Relaxed structures: Pnma NaMgF3(101) on I41/a SrWO4(001)

1 cell of NaMgF3(101) on 2 of SrWO4(001), with [010] along [110]; the film is strained by +1.2% and +0.9% in the plane and −0.5% along its normal. The learned potential PET-MAD placed the film on the substrate, for up to three pairs of terminations. DFT then relaxed up to 6 Å on each side of the interface, with the rest of the substrate held and the rest of the film rigid, and the same atoms of each slab alone.

The interface (60 F, 20 Mg, 20 Na, 56 O, 14 Sr and 14 W atoms), relaxed in r2SCAN+rVV10:
184
Lattice="5.4062 5.4062 0 -5.4062 5.4062 0 0 0 51.84" pbc="T T F"
O -0.857 1.18 6.599
O 0.85 4.234 6.598
O -0.857 6.586 6.599
O 0.85 9.64 6.598
Sr 2.697 2.704 7.55
W -0.005 5.408 7.599
W 5.401 5.408 7.599
Sr 2.697 8.11 7.55
O -1.295 4.533 8.516
O 4.111 4.533 8.516
O -4.118 6.281 8.517
O 1.288 6.281 8.517
O -1.272 1.89 9.505
O 1.267 3.517 9.506
O -1.272 7.296 9.505
O 1.267 8.923 9.506
W -0.002 2.703 10.467
Sr -2.705 5.406 10.479
Sr 2.701 5.406 10.479
W -0.002 8.109 10.467
O 0.777 1.449 11.466
O -0.78 3.958 11.466
O 0.777 6.856 11.466
O -0.779 9.364 11.466
O -3.48 3.975 12.466
O 1.926 3.975 12.466
O -1.926 6.837 12.466
O 3.48 6.837 12.466
Sr 0 0 13.454
W -2.703 2.703 13.454
W 2.703 2.703 13.454
Sr 0 5.406 13.454
O 1.431 1.926 14.443
O -1.431 3.48 14.443
O 1.431 7.332 14.443
O -1.431 8.886 14.443
O -3.975 4.629 15.426
O 1.431 4.629 15.426
O -1.431 6.183 15.426
O 3.975 6.183 15.426
Sr 0 2.703 16.415
W -2.703 5.406 16.415
W 2.703 5.406 16.415
Sr 0 8.109 16.415
O -1.926 4.134 17.403
O 3.48 4.134 17.403
O -3.48 6.678 17.403
O 1.926 6.678 17.403
O -0.777 1.272 18.387
O 0.777 4.134 18.387
O -0.777 6.679 18.387
O 0.777 9.54 18.387
W 0 0 19.375
Sr -2.703 2.703 19.375
Sr 2.703 2.703 19.375
W 0 5.406 19.375
O -1.272 4.629 20.364
O 4.134 4.629 20.364
O -4.134 6.183 20.364
O 1.272 6.183 20.364
O -1.22 7.328 21.332
O -1.24 1.919 21.364
O 1.264 3.48 21.387
O 1.219 8.903 21.362
Sr -2.726 5.405 22.304
Sr 2.713 5.419 22.341
W -0.002 2.709 22.38
W -0.015 8.119 22.383
O -0.795 4.006 23.327
O 0.895 6.899 23.341
O -0.832 9.403 23.34
O 0.841 1.491 23.384
O -1.713 6.881 24.046
O 3.586 6.938 24.237
O -3.615 4.056 24.273
O 1.927 4 24.413
W -2.537 8.049 25.132
W -2.719 2.786 25.166
Sr 0.059 5.44 25.268
Sr -0.085 0.1 25.435
O -1.554 3.655 26.177
O -3.541 7.016 26.155
O 1.571 7.31 26.215
O -1.265 8.714 26.164
F 0.427 5.094 27.602
F -4.829 4.927 27.702
F 3.303 5.481 27.662
F -0.006 2.185 27.955
Mg -1.042 3.821 28.201
Mg -3.742 6.617 28.218
Mg 1.684 6.568 28.186
Mg -1.09 9.224 28.208
F -2.207 5.407 28.461
F 2.724 2.791 28.59
F 0.119 7.721 28.617
F -2.548 2.652 28.703
Na -1.103 1.225 29.811
Na -3.902 3.998 29.884
F 1.725 5.952 30.038
F -0.459 3.905 30.06
F -4.24 6.412 30.093
F -0.955 9.802 30.071
Na -0.872 6.348 30.159
Na 1.791 3.721 30.395
F -2.152 7.675 31.486
F -2.578 4.855 31.596
F 0.669 8.105 31.587
F -1.97 2.098 31.71
Mg -0.961 3.79 31.964
Mg -3.659 6.467 31.97
Mg 1.746 6.488 31.952
Mg -0.948 9.185 31.959
F 0.064 5.472 32.2
F 0.663 2.694 32.304
F 2.833 4.864 32.322
F -5.172 5.287 32.464
Na -3.723 3.844 33.597
Na -1.095 1.214 33.704
F -3.076 6.446 33.842
F -0.918 8.602 33.842
F -1.449 3.726 33.868
F 1.798 6.977 33.867
Na 1.979 3.552 34.007
Na -0.802 6.328 34.114
F 0.642 4.886 35.262
F 0.22 2.075 35.37
F 3.451 5.305 35.367
F -4.592 4.712 35.495
Mg -0.867 3.691 35.738
Mg -3.57 6.393 35.739
Mg 1.836 6.393 35.737
Mg -0.866 9.096 35.738
F -2.547 8.073 35.983
F -1.956 5.305 36.108
F 0.22 7.481 36.108
F -2.375 2.494 36.213
Na -0.932 1.054 37.364
Na -3.711 3.829 37.471
F -0.286 3.656 37.609
F 1.873 5.811 37.609
F -4.064 6.341 37.635
F -0.818 9.593 37.634
Na -0.637 6.167 37.774
Na 1.989 3.537 37.881
F -1.973 7.501 39.029
F -2.395 4.691 39.137
F 0.835 7.921 39.134
F -1.801 1.922 39.261
Mg -0.78 3.603 39.505
Mg -3.483 6.306 39.505
Mg 1.924 6.306 39.505
Mg -0.779 9.009 39.504
F 0.244 5.283 39.75
F 0.834 2.514 39.875
F 3.011 4.691 39.875
F -4.991 5.109 39.98
Na -3.544 3.665 41.116
Na -0.911 1.033 41.24
F -1.267 3.545 41.421
F -2.906 6.28 41.38
F 1.986 6.794 41.42
F -0.749 8.431 41.379
Na 2.133 3.395 41.531
Na -0.636 6.158 41.643
F 0.374 1.907 42.931
F 0.805 4.724 42.873
F 3.621 5.152 42.929
F -4.445 4.567 42.972
Mg -0.719 3.496 43.317
Mg -3.41 6.235 43.286
Mg 2.033 6.246 43.316
Mg -0.706 8.934 43.284
F -2.374 7.902 43.492
F -1.802 5.123 43.657
F 0.406 7.328 43.656
F -2.237 2.358 43.846
Na -0.724 0.832 44.934
Na -3.683 3.809 44.938
Na -0.236 5.767 45.141
Na 2.077 3.444 45.231
F -0.167 3.516 45.206
F 2.018 5.69 45.203
F -3.829 6.161 45.188
F -0.631 9.353 45.188

The strained slab of Pnma NaMgF3(101) alone (60 F, 20 Mg and 20 Na atoms), relaxed in r2SCAN+rVV10:
100
Lattice="5.4062 5.4062 0 -5.4062 5.4062 0 0 0 30.72" pbc="T T F"
F 0.336 5.192 6.572
F 0.159 2.346 6.739
F 3.182 5.369 6.738
F -4.882 5.004 6.815
Mg -0.953 3.875 7.112
Mg 1.653 6.481 7.111
Mg -3.78 6.571 7.158
Mg -1.043 9.308 7.157
F -2.486 2.608 7.336
F -2.527 8.054 7.297
F -2.271 5.321 7.394
F 0.207 7.8 7.389
Na -1.109 1.232 8.659
Na -3.812 3.939 8.731
F -0.472 3.857 8.981
F 4.374 4.376 9.027
F 1.669 6.001 8.98
Na -0.866 6.397 9.009
F -4.255 6.555 9.027
Na 1.833 3.698 9.191
F -2.156 7.682 10.395
F -2.598 4.867 10.494
F 0.658 8.125 10.49
F -1.993 2.113 10.598
Mg -0.968 3.802 10.883
Mg -3.672 6.489 10.893
Mg 1.724 6.496 10.882
Mg -0.962 9.199 10.892
F 0.032 5.495 11.117
F 0.647 2.71 11.257
F 2.817 4.88 11.256
F -5.183 5.303 11.384
Na -3.737 3.859 12.518
Na -1.109 1.229 12.624
F -1.463 3.741 12.789
F -3.09 6.461 12.763
F 1.784 6.992 12.787
F -0.932 8.617 12.763
Na 1.965 3.567 12.928
Na -0.816 6.343 13.035
F 0.628 4.901 14.183
F 0.207 2.09 14.291
F 3.437 5.32 14.288
F -4.606 4.728 14.415
Mg -0.881 3.706 14.659
Mg -3.584 6.408 14.659
Mg 1.822 6.408 14.658
Mg -0.88 9.111 14.659
F -2.561 8.088 14.904
F -1.97 5.32 15.028
F 0.206 7.496 15.029
F -2.389 2.509 15.134
Na -0.946 1.069 16.284
Na -3.725 3.845 16.391
F -0.3 3.671 16.53
F 1.859 5.826 16.53
F -4.078 6.356 16.555
F -0.832 9.608 16.554
Na -0.65 6.182 16.695
Na 1.975 3.553 16.802
F -1.987 7.516 17.95
F -2.409 4.706 18.058
F 0.821 7.936 18.054
F -1.815 1.937 18.182
Mg -0.794 3.618 18.426
Mg -3.496 6.321 18.426
Mg 1.911 6.321 18.426
Mg -0.793 9.024 18.425
F 0.23 5.298 18.671
F 0.821 2.53 18.795
F 2.997 4.706 18.796
F -5.005 5.124 18.901
Na -3.558 3.68 20.036
Na -0.925 1.048 20.16
F -1.281 3.56 20.342
F -2.92 6.295 20.3
F 1.972 6.809 20.341
F -0.763 8.446 20.3
Na 2.119 3.41 20.451
Na -0.649 6.173 20.563
F 0.791 4.739 21.794
F 0.36 1.922 21.851
F -4.459 4.582 21.893
F 3.607 5.168 21.85
Mg -0.733 3.511 22.237
Mg -3.424 6.25 22.206
Mg 2.019 6.262 22.236
Mg -0.72 8.949 22.205
F -2.388 7.917 22.412
F -1.815 5.138 22.578
F 0.392 7.343 22.577
F -2.251 2.374 22.767
Na -0.738 0.848 23.855
Na -3.697 3.824 23.859
F -0.181 3.531 24.126
F 2.004 5.705 24.124
Na -0.249 5.782 24.061
F -3.843 6.176 24.109
F -0.645 9.368 24.108
Na 2.063 3.459 24.152

The interface (60 F, 20 Mg, 20 Na, 56 O, 14 Sr and 14 W atoms), relaxed in r2SCAN+rVV10:
184
Lattice="5.4062 5.4062 0 -5.4062 5.4062 0 0 0 51.84" pbc="T T F"
O -0.857 1.18 6.511
O 0.85 4.234 6.51
O -0.857 6.586 6.511
O 0.85 9.64 6.51
Sr 2.697 2.704 7.462
W -0.005 5.408 7.511
W 5.401 5.408 7.511
Sr 2.697 8.11 7.462
O -1.295 4.533 8.428
O 4.111 4.533 8.428
O -4.118 6.281 8.429
O 1.288 6.281 8.429
O -1.272 1.89 9.416
O 1.267 3.517 9.418
O -1.272 7.296 9.416
O 1.267 8.923 9.418
W -0.002 2.703 10.379
Sr -2.705 5.406 10.391
Sr 2.701 5.406 10.391
W -0.002 8.109 10.379
O 0.777 1.449 11.378
O -0.78 3.958 11.378
O 0.777 6.856 11.378
O -0.779 9.364 11.378
O -3.48 3.975 12.378
O 1.926 3.975 12.378
O -1.926 6.837 12.378
O 3.48 6.837 12.378
Sr 0 0 13.366
W -2.703 2.703 13.366
W 2.703 2.703 13.366
Sr 0 5.406 13.366
O 1.431 1.926 14.354
O -1.431 3.48 14.354
O 1.431 7.332 14.354
O -1.431 8.886 14.354
O -3.975 4.629 15.338
O 1.431 4.629 15.338
O -1.431 6.183 15.338
O 3.975 6.183 15.338
Sr 0 2.703 16.327
W -2.703 5.406 16.327
W 2.703 5.406 16.327
Sr 0 8.109 16.327
O -1.926 4.134 17.315
O 3.48 4.134 17.315
O -3.48 6.678 17.315
O 1.926 6.678 17.315
O -0.777 1.272 18.299
O 0.777 4.134 18.299
O -0.777 6.679 18.299
O 0.777 9.54 18.299
W 0 0 19.287
Sr -2.703 2.703 19.287
Sr 2.703 2.703 19.287
W 0 5.406 19.287
O -1.272 4.629 20.276
O 4.134 4.629 20.276
O -4.134 6.183 20.276
O 1.272 6.183 20.276
O -1.254 1.922 21.293
O 1.233 3.481 21.27
O -1.251 7.334 21.285
O 1.238 8.896 21.257
Sr -2.694 5.415 22.233
Sr 2.702 5.395 22.235
W 0.001 2.694 22.296
W 0.007 8.11 22.282
O 0.783 1.393 23.249
O 0.789 6.812 23.24
O -0.87 3.909 23.288
O -0.861 9.325 23.275
O -3.618 3.948 24.035
O 1.765 3.913 24.065
O 3.493 6.745 24.281
O -1.902 6.761 24.305
W 2.628 8.127 25.046
W 2.59 2.689 25.093
Sr 0.002 5.375 25.278
Sr -0.039 10.73 25.262
O 1.327 7.468 26.041
O 1.307 1.97 26.076
O -1.673 3.649 26.074
O -1.744 9.061 26.117
F -4.795 4.854 27.695
F 0.781 5.013 27.708
F -1.645 6.724 27.759
F 3.631 6.683 27.808
Na -2.356 4.59 27.936
Na 0.449 7.264 28.044
Na 0.372 1.845 28.068
Na 3.123 4.573 28.077
F 1.85 3.021 29.244
F -0.949 3.457 29.352
F 1.772 8.346 29.4
Mg 0.646 4.549 29.643
Mg -2.062 7.205 29.627
F -3.132 5.616 29.685
Mg 3.384 7.221 29.666
F -0.93 8.832 29.718
Mg 0.648 9.989 29.67
F -0.378 0.794 30.042
F 2.257 5.642 30.036
F -0.445 6.131 30.121
Na -1.968 4.574 31.365
Na 0.858 7.398 31.472
F -2.115 2.321 31.592
F 0.611 3.997 31.563
F -4.333 4.376 31.601
F -2.531 7.336 31.572
Na 3.183 4.31 31.692
Na 0.569 1.722 31.845
F 4.486 5.66 33.007
F 1.678 6.079 33.111
F -0.498 8.256 33.114
F -1.092 5.487 33.239
Mg 0.588 4.465 33.483
Mg -2.114 7.168 33.483
Mg 3.292 7.168 33.481
Mg 0.589 9.871 33.483
F 2.269 3.442 33.727
F -0.498 2.85 33.852
F -3.728 6.08 33.852
F 2.097 8.674 33.958
Na 0.654 7.234 35.108
Na -1.973 4.604 35.215
F 0.54 4.961 35.378
F 3.255 6.586 35.353
F -1.62 7.116 35.379
F 0.008 9.836 35.353
Na 0.359 1.536 35.518
Na 3.139 4.312 35.626
F 1.695 2.87 36.773
F -1.113 3.289 36.878
F -3.289 5.465 36.881
F 1.523 8.103 37.006
Mg 0.502 4.377 37.248
Mg -2.202 7.081 37.249
Mg 3.204 7.08 37.249
Mg 0.502 9.784 37.25
F -0.521 0.651 37.494
F 2.118 5.465 37.619
F -1.113 8.695 37.619
F -0.693 5.884 37.724
Na -2.136 4.444 38.875
Na 0.642 7.22 38.981
F 0.465 3.795 39.12
F -2.783 7.046 39.12
F 3.156 7.577 39.145
F 0.996 9.732 39.146
Na 2.974 4.151 39.285
Na 0.349 1.521 39.392
F 4.308 5.481 40.53
F 1.5 5.904 40.651
F -0.673 8.079 40.653
F -1.282 5.296 40.785
Mg 0.405 4.289 41.021
Mg -2.287 6.985 41.021
Mg 3.125 6.994 41.012
Mg 0.416 9.703 41.013
F 2.091 3.263 41.308
F -0.663 2.663 41.413
F -3.914 5.916 41.41
F 1.934 8.512 41.511
Na 0.517 7.091 42.716
Na -2.181 4.399 42.891
F 0.348 4.783 42.924
F 3.052 6.415 42.88
F -1.796 6.928 42.924
F -0.163 9.639 42.881
Na 0.268 1.44 43.177
Na 2.98 4.151 43.246
F -1.112 2.984 44.527
F -3.597 5.472 44.53
F 1.603 2.776 44.587
F 1.562 8.142 44.629
Mg 3.041 6.885 44.745
Mg 0.306 9.621 44.747
Mg 0.332 4.307 44.789
Mg -2.271 6.913 44.789
F 4.601 5.775 45.099
F 1.849 5.429 45.175
F -1.154 8.434 45.173
F -0.988 5.592 45.334

The strained slab of Pnma NaMgF3(101) alone (60 F, 20 Mg and 20 Na atoms), relaxed in r2SCAN+rVV10:
100
Lattice="5.4062 5.4062 0 -5.4062 5.4062 0 0 0 30.72" pbc="T T F"
F 0.687 5.096 6.604
F 3.444 6.812 6.617
F -1.483 7.265 6.604
Na 0.756 7.336 6.562
F 0.235 10.022 6.618
Na -1.564 5.014 6.66
Na 0.386 1.56 6.851
Na 3.354 4.526 6.861
F 1.837 3.009 7.967
F -0.93 3.452 8.147
F -3.125 5.647 8.148
F 1.697 8.274 8.315
Mg 0.702 4.534 8.484
Mg 3.37 7.245 8.513
Mg -2.044 7.279 8.484
Mg 0.667 9.948 8.513
F -0.364 0.807 8.82
F 2.293 5.623 8.882
F -0.525 6.052 8.936
F -0.955 8.87 8.882
Na -1.962 4.615 10.151
Na 0.801 7.379 10.268
F -2.077 2.344 10.422
F 0.65 3.978 10.383
F -4.234 4.499 10.422
F -2.598 7.228 10.384
Na 3.165 4.336 10.563
Na 0.532 1.703 10.681
F 4.491 5.663 11.823
F 1.683 6.082 11.928
F -0.493 8.258 11.931
F -1.087 5.49 12.056
Mg 0.594 4.467 12.299
Mg -2.108 7.17 12.3
Mg 3.298 7.17 12.298
Mg 0.594 9.874 12.3
F 2.275 3.444 12.544
F -0.492 2.852 12.669
F -3.723 6.082 12.669
F 2.103 8.677 12.774
Na 0.66 7.237 13.925
Na -1.968 4.607 14.032
F 0.546 4.964 14.195
F 3.261 6.588 14.17
F -1.614 7.119 14.196
F 0.013 9.839 14.17
Na 0.364 1.538 14.335
Na 3.145 4.314 14.442
F 1.701 2.872 15.59
F -1.107 3.291 15.695
F -3.283 5.468 15.698
F 1.529 8.105 15.823
Mg 0.507 4.38 16.065
Mg -2.196 7.084 16.066
Mg 3.209 7.083 16.066
Mg 0.507 9.786 16.067
F -0.516 0.654 16.311
F 2.123 5.468 16.436
F -1.107 8.698 16.436
F -0.688 5.886 16.541
Na -2.131 4.446 17.692
Na 0.648 7.222 17.799
F 0.47 3.798 17.937
F -2.777 7.048 17.937
F 3.161 7.579 17.962
F 1.002 9.734 17.963
Na 2.98 4.154 18.102
Na 0.354 1.524 18.209
F 4.314 5.483 19.347
F 1.506 5.907 19.468
F -0.668 8.081 19.47
F -1.276 5.299 19.602
Mg 0.411 4.292 19.838
Mg -2.282 6.987 19.838
Mg 3.13 6.997 19.829
Mg 0.422 9.706 19.83
F 2.096 3.266 20.125
F -0.658 2.666 20.23
F -3.909 5.919 20.227
F 1.939 8.514 20.328
Na 0.523 7.094 21.533
Na -2.176 4.402 21.707
F 0.353 4.786 21.741
F 3.058 6.417 21.697
F -1.79 6.931 21.741
F -0.158 9.641 21.698
Na 0.274 1.442 21.994
Na 2.985 4.153 22.063
F -1.106 2.986 23.344
F -3.591 5.474 23.346
F 1.608 2.779 23.404
F 1.568 8.145 23.446
Mg 0.338 4.31 23.607
Mg -2.266 6.915 23.606
Mg 3.046 6.887 23.562
Mg 0.312 9.624 23.564
F 4.606 5.778 23.916
F 1.854 5.432 23.991
F -1.148 8.437 23.99
F -0.983 5.594 24.151
